Relaxed structures from a DFT study of the reaction H* + H* → H2(g) (recombinative desorption; both atoms leave one Si atom) with both atoms from the first of two neighbouring top atoms that aren't dimerised (SiH-H and GeH-H) on H-covered Si(001)-2×1

They can include metastable forms and reference structures, such as a clean host or a free molecule. Learned potentials proposed many of the starting structures, and made any amorphous part.

A slab (GeH50Si111), relaxed in r2SCAN+rVV10 with the first 64 atoms held:
162
Lattice="15.3748 0 0 0 15.3748 0 0 0 27.5" pbc="T T F"
H 1.922 0.789 6
H 5.766 0.789 6
H 9.609 0.789 6
H 13.453 0.789 6
H 1.922 3.055 6
H 5.766 3.055 6
H 9.609 3.055 6
H 13.453 3.055 6
H 1.922 4.633 6
H 5.766 4.633 6
H 9.609 4.633 6
H 13.453 4.633 6
H 1.922 6.899 6
H 5.766 6.899 6
H 9.609 6.899 6
H 13.453 6.899 6
H 1.922 8.476 6
H 5.766 8.476 6
H 9.609 8.476 6
H 13.453 8.476 6
H 1.922 10.742 6
H 5.766 10.742 6
H 9.609 10.742 6
H 13.453 10.742 6
H 1.922 12.32 6
H 5.766 12.32 6
H 9.609 12.32 6
H 13.453 12.32 6
H 1.922 14.586 6
H 5.766 14.586 6
H 9.609 14.586 6
H 13.453 14.586 6
Si 1.922 1.922 6.968
Si 5.766 1.922 6.968
Si 9.609 1.922 6.968
Si 13.453 1.922 6.968
Si 1.922 5.766 6.968
Si 5.766 5.766 6.968
Si 9.609 5.766 6.968
Si 13.453 5.766 6.968
Si 1.922 9.609 6.968
Si 5.766 9.609 6.968
Si 9.609 9.609 6.968
Si 13.453 9.609 6.968
Si 1.922 13.453 6.968
Si 5.766 13.453 6.968
Si 9.609 13.453 6.968
Si 13.453 13.453 6.968
Si 0 1.922 8.327
Si 3.844 1.922 8.327
Si 7.687 1.922 8.327
Si 11.531 1.922 8.327
Si 0 5.766 8.327
Si 3.844 5.766 8.327
Si 7.687 5.766 8.327
Si 11.531 5.766 8.327
Si 0 9.609 8.327
Si 3.844 9.609 8.327
Si 7.687 9.609 8.327
Si 11.531 9.609 8.327
Si 0 13.453 8.327
Si 3.844 13.453 8.327
Si 7.687 13.453 8.327
Si 11.531 13.453 8.327
Si 3.877 0 9.684
Si 7.653 0 9.683
Si 11.565 0 9.683
Si 15.341 0 9.684
Si 3.871 3.84 9.675
Si 7.667 3.848 9.693
Si 11.552 3.848 9.693
Si 15.348 3.839 9.675
Si 3.875 7.687 9.683
Si 7.653 7.687 9.686
Si 11.567 7.687 9.685
Si 15.342 7.687 9.684
Si 3.871 11.535 9.675
Si 7.667 11.527 9.693
Si 11.552 11.527 9.693
Si 15.348 11.536 9.675
Si 1.922 0 10.957
Si 9.609 0 10.956
Si 1.922 3.842 10.956
Si 9.609 3.878 11.005
Si 1.922 7.687 10.957
Si 9.611 7.687 10.96
Si 1.922 11.533 10.956
Si 9.609 11.496 11.005
Si 5.765 0 11.127
Si 13.453 0 11.127
Si 5.758 3.829 11.104
Si 13.462 3.828 11.103
Si 5.763 7.688 11.124
Si 13.455 7.687 11.127
Si 5.758 11.546 11.104
Si 13.462 11.547 11.103
Si 1.921 1.921 12.273
Si 9.608 1.924 12.276
Si 1.922 5.763 12.271
Si 9.611 5.822 12.342
Si 1.922 9.611 12.27
Si 9.61 9.552 12.343
Si 1.922 13.453 12.273
Si 9.608 13.451 12.276
Si 5.764 1.922 12.525
Si 13.453 1.921 12.526
Si 5.751 5.739 12.495
Si 13.469 5.736 12.496
Si 5.751 9.636 12.496
Si 13.469 9.639 12.495
Si 5.764 13.453 12.526
Si 13.453 13.453 12.526
Si 0.109 1.922 13.767
Si 3.734 1.922 13.766
Si 7.796 1.921 13.768
Si 11.42 1.917 13.767
Si 11.475 5.739 13.773
Si 0.108 5.761 13.76
Si 3.737 5.761 13.759
Si 7.746 5.758 13.776
Si 0.108 9.613 13.759
Si 3.737 9.613 13.759
Si 7.746 9.617 13.776
Si 11.474 9.637 13.773
Si 0.109 13.452 13.766
Si 3.734 13.452 13.766
Si 7.796 13.454 13.768
Si 11.42 13.458 13.767
Si 0.718 0 14.985
Si 3.126 0 14.985
Si 8.404 0 14.99
Si 10.812 0 14.99
Si 0.718 3.844 14.986
Si 3.126 3.844 14.984
Si 8.4 3.841 14.992
Si 10.815 3.833 14.992
Si 0.72 7.687 14.97
Si 3.125 7.687 14.97
Si 0.718 11.53 14.984
Si 3.126 11.53 14.985
Si 8.4 11.534 14.993
Si 10.814 11.542 14.993
Si 7.551 7.687 15.103
Ge 11.663 7.687 15.134
H 6.17 7.687 15.668
H 13.083 7.688 15.722
H 8.493 7.687 16.253
H 10.697 7.687 16.317
H 0.182 -0.001 16.379
H 3.661 0.001 16.379
H 7.867 -0.001 16.383
H 11.35 0.001 16.383
H 0.18 3.846 16.379
H 3.663 3.846 16.378
H 7.873 3.83 16.389
H 11.344 3.825 16.388
H 0.206 7.687 16.371
H 3.64 7.688 16.37
H 0.181 11.528 16.377
H 3.663 11.528 16.378
H 7.872 11.546 16.389
H 11.344 11.549 16.388

A slab (GeH48Si111), relaxed in r2SCAN+rVV10 with the first 64 atoms held:
160
Lattice="15.3748 0 0 0 15.3748 0 0 0 27.5" pbc="T T F"
H 1.922 0.789 6
H 5.766 0.789 6
H 9.609 0.789 6
H 13.453 0.789 6
H 1.922 3.055 6
H 5.766 3.055 6
H 9.609 3.055 6
H 13.453 3.055 6
H 1.922 4.633 6
H 5.766 4.633 6
H 9.609 4.633 6
H 13.453 4.633 6
H 1.922 6.899 6
H 5.766 6.899 6
H 9.609 6.899 6
H 13.453 6.899 6
H 1.922 8.476 6
H 5.766 8.476 6
H 9.609 8.476 6
H 13.453 8.476 6
H 1.922 10.742 6
H 5.766 10.742 6
H 9.609 10.742 6
H 13.453 10.742 6
H 1.922 12.32 6
H 5.766 12.32 6
H 9.609 12.32 6
H 13.453 12.32 6
H 1.922 14.586 6
H 5.766 14.586 6
H 9.609 14.586 6
H 13.453 14.586 6
Si 1.922 1.922 6.968
Si 5.766 1.922 6.968
Si 9.609 1.922 6.968
Si 13.453 1.922 6.968
Si 1.922 5.766 6.968
Si 5.766 5.766 6.968
Si 9.609 5.766 6.968
Si 13.453 5.766 6.968
Si 1.922 9.609 6.968
Si 5.766 9.609 6.968
Si 9.609 9.609 6.968
Si 13.453 9.609 6.968
Si 1.922 13.453 6.968
Si 5.766 13.453 6.968
Si 9.609 13.453 6.968
Si 13.453 13.453 6.968
Si 0 1.922 8.327
Si 3.844 1.922 8.327
Si 7.687 1.922 8.327
Si 11.531 1.922 8.327
Si 0 5.766 8.327
Si 3.844 5.766 8.327
Si 7.687 5.766 8.327
Si 11.531 5.766 8.327
Si 0 9.609 8.327
Si 3.844 9.609 8.327
Si 7.687 9.609 8.327
Si 11.531 9.609 8.327
Si 0 13.453 8.327
Si 3.844 13.453 8.327
Si 7.687 13.453 8.327
Si 11.531 13.453 8.327
Si 3.876 0 9.683
Si 7.652 0 9.683
Si 11.562 0 9.685
Si 15.341 0 9.685
Si 3.878 3.844 9.684
Si 7.656 3.844 9.686
Si 11.558 3.845 9.686
Si 15.346 3.842 9.681
Si 3.879 7.687 9.683
Si 7.653 7.687 9.685
Si 11.565 7.687 9.68
Si 15.344 7.687 9.685
Si 3.879 11.531 9.684
Si 7.656 11.53 9.686
Si 11.558 11.53 9.686
Si 15.346 11.532 9.681
Si 1.921 0 10.958
Si 9.606 0 10.957
Si 1.924 3.843 10.957
Si 9.606 3.853 10.971
Si 1.924 7.687 10.958
Si 9.614 7.688 10.953
Si 1.924 11.532 10.957
Si 9.606 11.522 10.971
Si 5.764 0 11.125
Si 13.451 0 11.127
Si 5.766 3.844 11.126
Si 13.455 3.833 11.116
Si 5.765 7.687 11.128
Si 13.451 7.687 11.123
Si 5.766 11.53 11.127
Si 13.454 11.541 11.116
Si 1.921 1.921 12.274
Si 9.602 1.922 12.274
Si 1.927 5.765 12.273
Si 9.589 5.786 12.286
Si 1.927 9.61 12.273
Si 9.589 9.589 12.286
Si 1.921 13.453 12.274
Si 9.602 13.453 12.274
Si 5.765 1.921 12.526
Si 13.451 1.921 12.531
Si 5.777 5.764 12.527
Si 13.467 5.755 12.511
Si 5.777 9.611 12.528
Si 13.467 9.619 12.512
Si 5.765 13.453 12.525
Si 13.451 13.454 12.531
Si 11.426 5.697 13.738
Si 11.426 9.679 13.738
Si 0.109 1.921 13.768
Si 3.735 1.922 13.766
Si 7.792 1.927 13.77
Si 11.415 1.914 13.766
Si 0.114 5.762 13.766
Si 3.741 5.766 13.764
Si 7.793 5.829 13.795
Si 7.794 9.545 13.796
Si 0.114 9.613 13.766
Si 3.741 9.609 13.764
Si 7.792 13.448 13.77
Si 0.109 13.453 13.768
Si 3.735 13.453 13.766
Si 11.414 13.461 13.766
Si 0.718 0 14.988
Si 3.126 0 14.986
Si 8.396 0 14.987
Si 10.803 0 14.99
Si 0.721 3.842 14.988
Si 3.13 3.845 14.986
Si 10.788 3.818 14.997
Si 8.379 3.864 14.978
Si 0.717 7.687 14.982
Si 3.129 7.687 14.984
Ge 11.122 7.688 15.002
Si 0.721 11.533 14.988
Si 3.13 11.53 14.986
Si 8.378 11.51 14.978
Si 10.788 11.557 14.997
Si 7.872 7.687 15.291
H 9.51 7.684 15.635
H 0.182 -0.001 16.381
H 3.661 0 16.38
H 7.863 0 16.382
H 11.344 0.001 16.382
H 0.184 3.846 16.381
H 3.664 3.845 16.38
H 7.86 3.846 16.378
H 11.341 3.844 16.383
H 0.177 7.687 16.374
H 3.658 7.688 16.38
H 11.746 7.688 16.409
H 0.184 11.528 16.381
H 3.664 11.531 16.38
H 7.86 11.528 16.378
H 11.341 11.533 16.383
